Relaxed structures: Pm-3n Nb3Pt(111) on C2/m AlNbO4(001)

2 cells of Nb3Pt(111) on 4 of AlNbO4(001), with [10-1] along [010]; the film is strained by +2.9% and −4.2% in the plane and +1.2% along its normal. The learned potential PET-MAD placed the film on the substrate, for up to three pairs of terminations. DFT then relaxed up to 6 Å on each side of the interface, with the rest of the substrate held and the rest of the film rigid, and the same atoms of each slab alone.

The interface (24 Al, 72 Nb, 96 O and 16 Pt atoms), relaxed in r2SCAN+rVV10:
208
Lattice="-7.5097 0 0 0 -12.1071 0 0 0 43.2" pbc="T T F"
O -5.633 -10.065 6.813
O -1.878 -10.065 6.813
O -3.756 -4.011 6.813
O -0.001 -4.011 6.813
O -3.755 -7.833 6.946
O 0 -7.833 6.946
O -5.632 -1.78 6.946
O -1.877 -1.78 6.946
O -5.632 -6.278 7.069
O -1.877 -6.278 7.069
O -3.755 -0.225 7.069
O 0 -0.225 7.069
Al -5.632 -8.267 7.193
Al -1.877 -8.267 7.193
Al -3.754 -2.213 7.193
Al 0.001 -2.213 7.193
Nb -5.633 -11.804 7.46
Nb -1.878 -11.804 7.46
Nb -3.755 -5.75 7.46
Nb -0.001 -5.75 7.46
O -5.633 -8.369 8.983
O -1.879 -8.369 8.983
O -3.756 -2.315 8.983
O -0.001 -2.315 8.983
O -5.634 -11.671 9.248
O -1.879 -11.671 9.248
O -3.756 -5.618 9.248
O -0.001 -5.618 9.248
Nb -5.635 -8.224 10.766
Nb -1.88 -8.224 10.766
Nb -3.758 -2.171 10.766
Nb -0.003 -2.171 10.766
O -3.756 -7.699 10.964
O -0.002 -7.699 10.964
O -5.634 -1.645 10.964
O -1.879 -1.645 10.964
Al -5.632 -11.816 11.099
Al -1.877 -11.816 11.099
Al -3.755 -5.762 11.099
Al 0 -5.762 11.099
O -5.632 -6.107 11.322
O -1.877 -6.107 11.322
O -3.754 -0.053 11.322
O 0.001 -0.053 11.322
O -5.633 -9.992 11.354
O -1.879 -9.992 11.354
O -3.756 -3.939 11.354
O -0.001 -3.939 11.354
O -5.632 -8.058 13.049
O -1.877 -8.058 13.049
O -3.755 -2.005 13.049
O 0 -2.005 13.049
O -5.632 -11.934 13.08
O -1.877 -11.934 13.08
O -3.755 -5.881 13.08
O 0 -5.881 13.08
Al -5.632 -6.231 13.29
Al -1.877 -6.231 13.29
Al -3.755 -0.178 13.29
Al 0 -0.178 13.29
O -3.755 -10.35 13.458
O 0 -10.35 13.458
O -5.632 -4.296 13.458
O -1.877 -4.296 13.458
Nb -5.632 -9.824 13.665
Nb -1.877 -9.824 13.665
Nb -3.755 -3.77 13.665
Nb 0 -3.77 13.665
O -5.632 -6.386 15.117
O -1.877 -6.386 15.117
O -3.755 -0.332 15.117
O 0 -0.332 15.117
O -5.632 -9.683 15.452
O -1.877 -9.683 15.452
O -3.755 -3.629 15.452
O 0 -3.629 15.452
Nb -5.632 -6.245 16.904
Nb -1.877 -6.245 16.904
Nb -3.755 -0.191 16.904
Nb 0 -0.191 16.904
O -5.632 -11.773 17.111
O -1.877 -11.773 17.111
O -3.755 -5.719 17.111
O 0 -5.719 17.111
Al -5.632 -9.837 17.279
Al -1.877 -9.837 17.279
Al -3.755 -3.784 17.279
Al 0 -3.784 17.279
O -3.755 -10.188 17.489
O 0 -10.188 17.489
O -5.632 -8.01 17.52
O -1.877 -8.01 17.52
O -5.632 -4.134 17.489
O -1.877 -4.134 17.489
O -3.755 -1.957 17.52
O 0 -1.957 17.52
O -1.882 -9.949 19.199
O -5.635 -6.065 19.216
O -1.871 -6.079 19.24
O -3.75 -0.028 19.159
O -0.003 -0.027 19.201
O -5.641 -9.97 19.266
O -3.736 -3.904 19.265
O -0.01 -3.903 19.273
Al -3.744 -10.311 19.432
Al -0.025 -10.312 19.464
O -5.621 -2.332 19.507
O -3.761 -8.369 19.608
O -0.01 -8.383 19.608
Al -5.629 -4.26 19.556
Al -1.875 -4.26 19.552
O -1.866 -2.304 19.744
Nb -1.883 -7.857 19.806
Nb -5.641 -7.845 19.788
Nb -7.473 -1.799 19.794
Nb -3.768 -1.795 19.763
O -3.6 -10.504 21.224
O -0.252 -10.482 21.305
O -1.899 -4.416 21.413
O -5.62 -4.329 21.395
O -3.957 -1.546 21.54
O -1.884 -7.765 21.609
O -5.685 -7.693 21.564
O -7.193 -1.618 21.568
Nb -3.91 -10.383 22.995
O -5.755 -9.847 23.041
Nb -0.163 -10.306 23.092
Nb -1.929 -4.167 23.222
O -1.756 -2.064 23.217
Al -3.433 -1.583 23.207
Al -5.676 -7.963 23.346
Nb -5.577 -4.477 23.26
Al -0.015 -1.717 23.288
Al -2.035 -7.829 23.379
O -7.474 -3.781 23.504
O -3.845 -3.422 23.517
O -2.035 -9.825 23.585
O -3.875 -8.354 23.572
O -0.053 -8.251 23.643
O -3.813 -12.071 23.737
O -5.58 -6.21 23.708
O -2.361 -6.044 23.704
O -7.469 -12.069 23.767
O -5.987 -1.932 24.343
Nb -7.082 -3.348 25.643
Nb -4.232 -2.616 25.622
Nb -3.075 -9.195 25.655
Nb -2.702 -6.369 25.729
Nb -6.511 -0.31 25.679
Nb -0.271 -8.225 25.808
Pt -5.699 -10.016 26.342
Pt -2.052 -3.973 26.441
Nb -3.81 -0.005 26.894
Nb -1.136 -1.396 27.049
Nb -1.106 -10.515 27.053
Nb -4.911 -7.429 27.103
Nb -5.036 -4.528 27.081
Nb -0.194 -6.03 27.153
Pt -5.866 -1.932 27.885
Pt -2.117 -7.991 27.956
Nb -3.934 -10.041 28.525
Nb -3.063 -2.397 28.531
Nb -6.775 -11.517 28.583
Nb -6.761 -8.495 28.603
Nb -0.209 -3.944 28.622
Nb -3.087 -5.472 28.677
Pt -2.076 -11.999 29.337
Pt -5.844 -5.961 29.411
Nb -4.845 -0.366 30.025
Nb -1.125 -9.495 30.087
Nb -3.98 -7.981 30.081
Nb -1.111 -6.433 30.074
Nb -4.893 -3.413 30.073
Nb -0.239 -1.88 30.087
Pt -5.849 -9.978 30.869
Pt -2.094 -3.925 30.869
Nb -0.205 -11.959 31.59
Nb -3.043 -10.436 31.57
Nb -6.792 -7.438 31.593
Nb -3.96 -5.905 31.59
Nb -6.798 -4.383 31.57
Nb -3.037 -1.384 31.593
Pt -2.09 -7.905 32.349
Pt -5.845 -1.852 32.349
Nb -4.907 -11.446 33.12
Nb -0.222 -9.871 33.1
Nb -4.856 -8.426 33.097
Nb -1.152 -5.392 33.12
Nb -3.977 -3.817 33.1
Nb -1.101 -2.372 33.097
Pt -2.086 -11.923 33.724
Pt -5.841 -5.869 33.724
Nb -2.964 -9.473 34.582
Nb -0.161 -7.786 34.607
Nb -3.133 -6.343 34.579
Nb -6.719 -3.42 34.582
Nb -3.916 -1.733 34.607
Nb -6.888 -0.289 34.579
Pt -5.843 -9.858 35.261
Pt -2.088 -3.805 35.261
Nb -3.924 -11.699 36
Nb -1.001 -10.453 36
Nb -5.049 -7.344 35.989
Nb -0.169 -5.645 36
Nb -4.756 -4.399 36
Nb -1.294 -1.291 35.989
Pt -2.086 -7.831 36.467
Pt -5.841 -1.777 36.467

The strained slab of Pm-3n Nb3Pt(111) alone (48 Nb and 16 Pt atoms), relaxed in r2SCAN+rVV10:
64
Lattice="-7.5097 0 0 0 -12.1071 0 0 0 24" pbc="T T F"
Nb -0.447 -8.281 6.65
Nb -2.756 -6.503 6.626
Nb -6.997 -3.247 6.647
Nb -4.2 -2.228 6.646
Nb -6.507 -0.453 6.623
Nb -3.245 -9.303 6.651
Pt -5.894 -10.03 7.282
Pt -2.136 -3.973 7.28
Nb -3.995 -12.081 7.93
Nb -1.214 -10.529 7.899
Nb -0.242 -6.024 7.92
Nb -4.969 -4.472 7.911
Nb -4.879 -7.446 7.957
Nb -1.127 -1.394 7.955
Pt -2.127 -7.988 8.904
Pt -5.883 -1.933 8.902
Nb -3.987 -9.984 9.438
Nb -6.828 -8.459 9.431
Nb -0.224 -3.936 9.442
Nb -3.072 -2.412 9.429
Nb -6.831 -11.516 9.477
Nb -3.073 -5.463 9.479
Pt -2.134 -11.991 10.222
Pt -5.885 -5.938 10.223
Nb -1.143 -9.492 10.964
Nb -4.047 -7.95 10.976
Nb -1.151 -6.401 10.972
Nb -4.897 -3.434 10.968
Nb -0.296 -1.894 10.972
Nb -4.908 -0.348 10.971
Pt -5.887 -9.969 11.747
Pt -2.132 -3.916 11.747
Nb -3.081 -10.427 12.448
Nb -6.835 -4.374 12.448
Nb -0.243 -11.949 12.469
Nb -6.83 -7.429 12.471
Nb -3.998 -5.896 12.469
Nb -3.075 -1.375 12.471
Pt -2.128 -7.896 13.227
Pt -5.883 -1.842 13.227
Nb -4.945 -11.437 13.999
Nb -0.26 -9.861 13.978
Nb -4.893 -8.416 13.975
Nb -1.19 -5.383 13.999
Nb -4.015 -3.808 13.978
Nb -1.138 -2.363 13.975
Pt -2.124 -11.914 14.602
Pt -5.878 -5.86 14.602
Nb -3.002 -9.464 15.46
Nb -0.199 -7.777 15.485
Nb -3.171 -6.333 15.457
Nb -6.757 -3.411 15.46
Nb -3.954 -1.724 15.485
Nb -6.926 -0.28 15.457
Pt -5.881 -9.849 16.14
Pt -2.126 -3.796 16.14
Nb -3.962 -11.69 16.878
Nb -1.039 -10.444 16.878
Nb -5.087 -7.335 16.868
Nb -0.207 -5.636 16.878
Nb -4.794 -4.39 16.878
Nb -1.332 -1.282 16.868
Pt -2.124 -7.821 17.345
Pt -5.879 -1.768 17.345

The interface (24 Al, 72 Nb, 96 O and 16 Pt atoms), relaxed in r2SCAN+rVV10:
208
Lattice="-7.5097 0 0 0 -12.1071 0 0 0 43.2" pbc="T T F"
O -5.633 -10.065 6.953
O -1.878 -10.065 6.953
O -3.756 -4.011 6.953
O -0.001 -4.011 6.953
O -3.755 -7.833 7.087
O 0 -7.833 7.087
O -5.632 -1.78 7.087
O -1.877 -1.78 7.087
O -5.632 -6.278 7.21
O -1.877 -6.278 7.21
O -3.755 -0.225 7.21
O 0 -0.225 7.21
Al -5.632 -8.267 7.334
Al -1.877 -8.267 7.334
Al -3.754 -2.213 7.334
Al 0.001 -2.213 7.334
Nb -5.633 -11.804 7.601
Nb -1.878 -11.804 7.601
Nb -3.755 -5.75 7.601
Nb -0.001 -5.75 7.601
O -5.633 -8.369 9.124
O -1.879 -8.369 9.124
O -3.756 -2.315 9.124
O -0.001 -2.315 9.124
O -5.634 -11.671 9.389
O -1.879 -11.671 9.389
O -3.756 -5.618 9.389
O -0.001 -5.618 9.389
Nb -5.635 -8.224 10.907
Nb -1.88 -8.224 10.907
Nb -3.758 -2.171 10.907
Nb -0.003 -2.171 10.907
O -3.756 -7.699 11.105
O -0.002 -7.699 11.105
O -5.634 -1.645 11.105
O -1.879 -1.645 11.105
Al -5.632 -11.816 11.24
Al -1.877 -11.816 11.24
Al -3.755 -5.762 11.24
Al 0 -5.762 11.24
O -5.633 -9.992 11.494
O -1.879 -9.992 11.494
O -5.632 -6.107 11.463
O -1.877 -6.107 11.463
O -3.756 -3.939 11.494
O -0.001 -3.939 11.494
O -3.754 -0.053 11.463
O 0.001 -0.053 11.463
O -5.632 -11.934 13.22
O -1.877 -11.934 13.22
O -5.632 -8.058 13.189
O -1.877 -8.058 13.189
O -3.755 -5.881 13.22
O 0 -5.881 13.22
O -3.755 -2.005 13.189
O 0 -2.005 13.189
Al -5.632 -6.231 13.431
Al -1.877 -6.231 13.431
Al -3.755 -0.178 13.431
Al 0 -0.178 13.431
O -3.755 -10.35 13.599
O 0 -10.35 13.599
O -5.632 -4.296 13.599
O -1.877 -4.296 13.599
Nb -5.632 -9.824 13.806
Nb -1.877 -9.824 13.806
Nb -3.755 -3.77 13.806
Nb 0 -3.77 13.806
O -5.632 -6.386 15.257
O -1.877 -6.386 15.257
O -3.755 -0.332 15.257
O 0 -0.332 15.257
O -5.632 -9.683 15.593
O -1.877 -9.683 15.593
O -3.755 -3.629 15.593
O 0 -3.629 15.593
Nb -5.632 -6.245 17.044
Nb -1.877 -6.245 17.044
Nb -3.755 -0.191 17.044
Nb 0 -0.191 17.044
O -5.632 -11.773 17.251
O -1.877 -11.773 17.251
O -3.755 -5.719 17.251
O 0 -5.719 17.251
Al -5.632 -9.837 17.419
Al -1.877 -9.837 17.419
Al -3.755 -3.784 17.419
Al 0 -3.784 17.419
O -3.755 -10.188 17.63
O 0 -10.188 17.63
O -5.632 -4.134 17.63
O -1.877 -4.134 17.63
O -5.632 -8.01 17.661
O -1.877 -8.01 17.661
O -3.755 -1.957 17.661
O 0 -1.957 17.661
O -5.633 -9.943 19.35
O -1.87 -6.068 19.329
O -3.747 -0.023 19.331
O -0.011 -0.032 19.337
O -1.865 -9.961 19.405
O -5.629 -6.08 19.376
O -7.507 -3.898 19.376
O -3.753 -3.911 19.421
Al -7.488 -10.309 19.6
Al -3.769 -10.311 19.596
Al -5.64 -4.254 19.635
O -3.75 -8.382 19.698
Al -1.867 -4.26 19.665
O -5.636 -2.316 19.746
O -7.498 -8.363 19.829
O -1.882 -2.329 19.782
Nb -1.88 -7.841 19.913
Nb -3.76 -1.79 19.946
Nb -0.003 -1.798 19.94
Nb -5.606 -7.847 19.978
O -7.296 -10.521 21.404
O -3.916 -10.471 21.415
O -5.793 -4.361 21.48
O -1.788 -4.447 21.511
O -2.004 -7.621 21.68
O -7.501 -1.662 21.735
O -3.783 -1.612 21.723
O -5.463 -7.7 21.77
Nb -3.667 -10.411 23.199
Nb -7.358 -10.348 23.196
O -1.812 -9.863 23.164
Nb -1.933 -4.436 23.34
Nb -5.738 -4.167 23.278
O -3.799 -3.72 23.282
O -7.445 -8.267 23.429
Al -1.791 -7.996 23.399
Al -3.654 -1.793 23.517
Al -0.101 -1.746 23.511
Al -5.631 -7.792 23.567
O -1.864 -2.244 23.722
O -5.521 -9.865 23.757
O -0.096 -3.777 23.818
O -5.712 -2.041 23.79
O -3.546 -0.027 23.838
O -0.276 -12.075 23.913
O -3.648 -8.354 23.898
O -5.6 -5.975 23.948
O -1.901 -6.244 23.978
Pt -3.83 -3.648 25.584
Pt -0.424 -9.152 25.672
Nb -4.603 -8.857 25.936
Nb -1.017 -2.946 25.926
Nb -5.878 -1.448 25.911
Nb -1.102 -0.054 25.916
Nb -2.323 -7.011 25.995
Nb -5.243 -6.101 26.042
Pt -3.983 -11.513 26.895
Pt -0.281 -5.383 26.984
Nb -6.829 -11.021 27.401
Nb -2.219 -9.406 27.497
Nb -5.878 -3.424 27.5
Nb -3.016 -1.952 27.464
Nb -6.703 -7.978 27.591
Nb -3.133 -5.023 27.638
Pt -0.222 -1.429 28.221
Pt -4.024 -7.483 28.351
Nb -2.058 -11.526 28.955
Nb -4.995 -10.039 28.984
Nb -1.201 -7.019 29.012
Nb -5.894 -5.457 29.044
Nb -1.245 -3.876 29.048
Nb -4.929 -0.971 28.976
Pt -0.251 -9.539 29.735
Pt -4.025 -3.468 29.772
Nb -6.806 -12.066 30.474
Nb -3.048 -9.059 30.491
Nb -5.905 -7.521 30.532
Nb -3.034 -6.003 30.539
Nb -6.797 -2.975 30.495
Nb -2.124 -1.455 30.478
Pt -4.021 -11.55 31.277
Pt -0.266 -5.496 31.277
Nb -1.224 -11.109 31.986
Nb -5.878 -9.563 32.01
Nb -1.211 -8.027 32
Nb -4.979 -5.055 31.986
Nb -2.124 -3.51 32.01
Nb -4.966 -1.973 32
Pt -4.01 -7.568 32.738
Pt -0.255 -1.514 32.738
Nb -5.906 -11.642 33.523
Nb -3.075 -10.08 33.541
Nb -6.783 -7.055 33.537
Nb -2.151 -5.588 33.523
Nb -6.83 -4.026 33.541
Nb -3.028 -1.001 33.537
Pt -0.27 -9.62 34.069
Pt -4.024 -3.566 34.069
Nb -5.026 -9.069 35.019
Nb -1.272 -3.015 35.019
Nb -2.173 -7.674 35.05
Nb -4.856 -6.095 35.061
Nb -5.928 -1.621 35.05
Nb -1.102 -0.041 35.061
Pt -4.032 -11.656 35.704
Pt -0.277 -5.603 35.704
Nb -6.652 -10.968 36.325
Nb -2.015 -9.903 36.305
Nb -7.116 -8.143 36.332
Nb -2.897 -4.915 36.325
Nb -5.77 -3.849 36.305
Nb -3.361 -2.09 36.332

The strained slab of Pm-3n Nb3Pt(111) alone (48 Nb and 16 Pt atoms), relaxed in r2SCAN+rVV10:
64
Lattice="-7.5097 0 0 0 -12.1071 0 0 0 24" pbc="T T F"
Pt -0.347 -9.475 6.646
Pt -4.102 -3.421 6.646
Nb -4.856 -8.981 7.097
Nb -2.317 -7.269 7.103
Nb -5.233 -6.076 7.139
Nb -1.101 -2.928 7.098
Nb -6.071 -1.216 7.103
Nb -1.479 -0.023 7.14
Pt -4.143 -11.48 7.839
Pt -0.387 -5.427 7.839
Nb -6.962 -11.113 8.513
Nb -2.295 -9.446 8.483
Nb -6.827 -7.977 8.505
Nb -3.207 -5.06 8.513
Nb -6.05 -3.392 8.483
Nb -3.072 -1.924 8.505
Pt -4.104 -7.511 9.357
Pt -0.348 -1.457 9.357
Nb -2.221 -11.533 9.983
Nb -5.091 -10.024 10.015
Nb -1.281 -7.01 9.986
Nb -5.976 -5.48 9.983
Nb -1.336 -3.971 10.015
Nb -5.036 -0.956 9.986
Pt -0.369 -9.532 10.751
Pt -4.124 -3.479 10.751
Nb -6.899 -12.059 11.525
Nb -3.156 -9.062 11.514
Nb -6.007 -7.531 11.525
Nb -3.144 -6.005 11.525
Nb -6.911 -3.008 11.514
Nb -2.252 -1.477 11.525
Pt -4.123 -11.562 12.285
Pt -0.368 -5.508 12.285
Nb -1.326 -11.121 12.994
Nb -5.981 -9.575 13.018
Nb -1.313 -8.039 13.008
Nb -5.081 -5.067 12.994
Nb -2.226 -3.522 13.018
Nb -5.068 -1.986 13.008
Pt -4.112 -7.58 13.746
Pt -0.357 -1.526 13.746
Nb -6.008 -11.654 14.531
Nb -3.178 -10.092 14.549
Nb -6.885 -7.067 14.545
Nb -2.253 -5.6 14.531
Nb -6.932 -4.038 14.549
Nb -3.13 -1.013 14.545
Pt -0.372 -9.632 15.077
Pt -4.127 -3.578 15.077
Nb -5.128 -9.081 16.026
Nb -1.374 -3.027 16.026
Nb -2.275 -7.686 16.058
Nb -4.958 -6.107 16.069
Nb -6.03 -1.633 16.058
Nb -1.204 -0.053 16.069
Pt -4.134 -11.668 16.712
Pt -0.379 -5.615 16.712
Nb -6.754 -10.98 17.333
Nb -2.117 -9.915 17.313
Nb -7.218 -8.155 17.34
Nb -2.999 -4.927 17.333
Nb -5.872 -3.861 17.313
Nb -3.463 -2.102 17.34
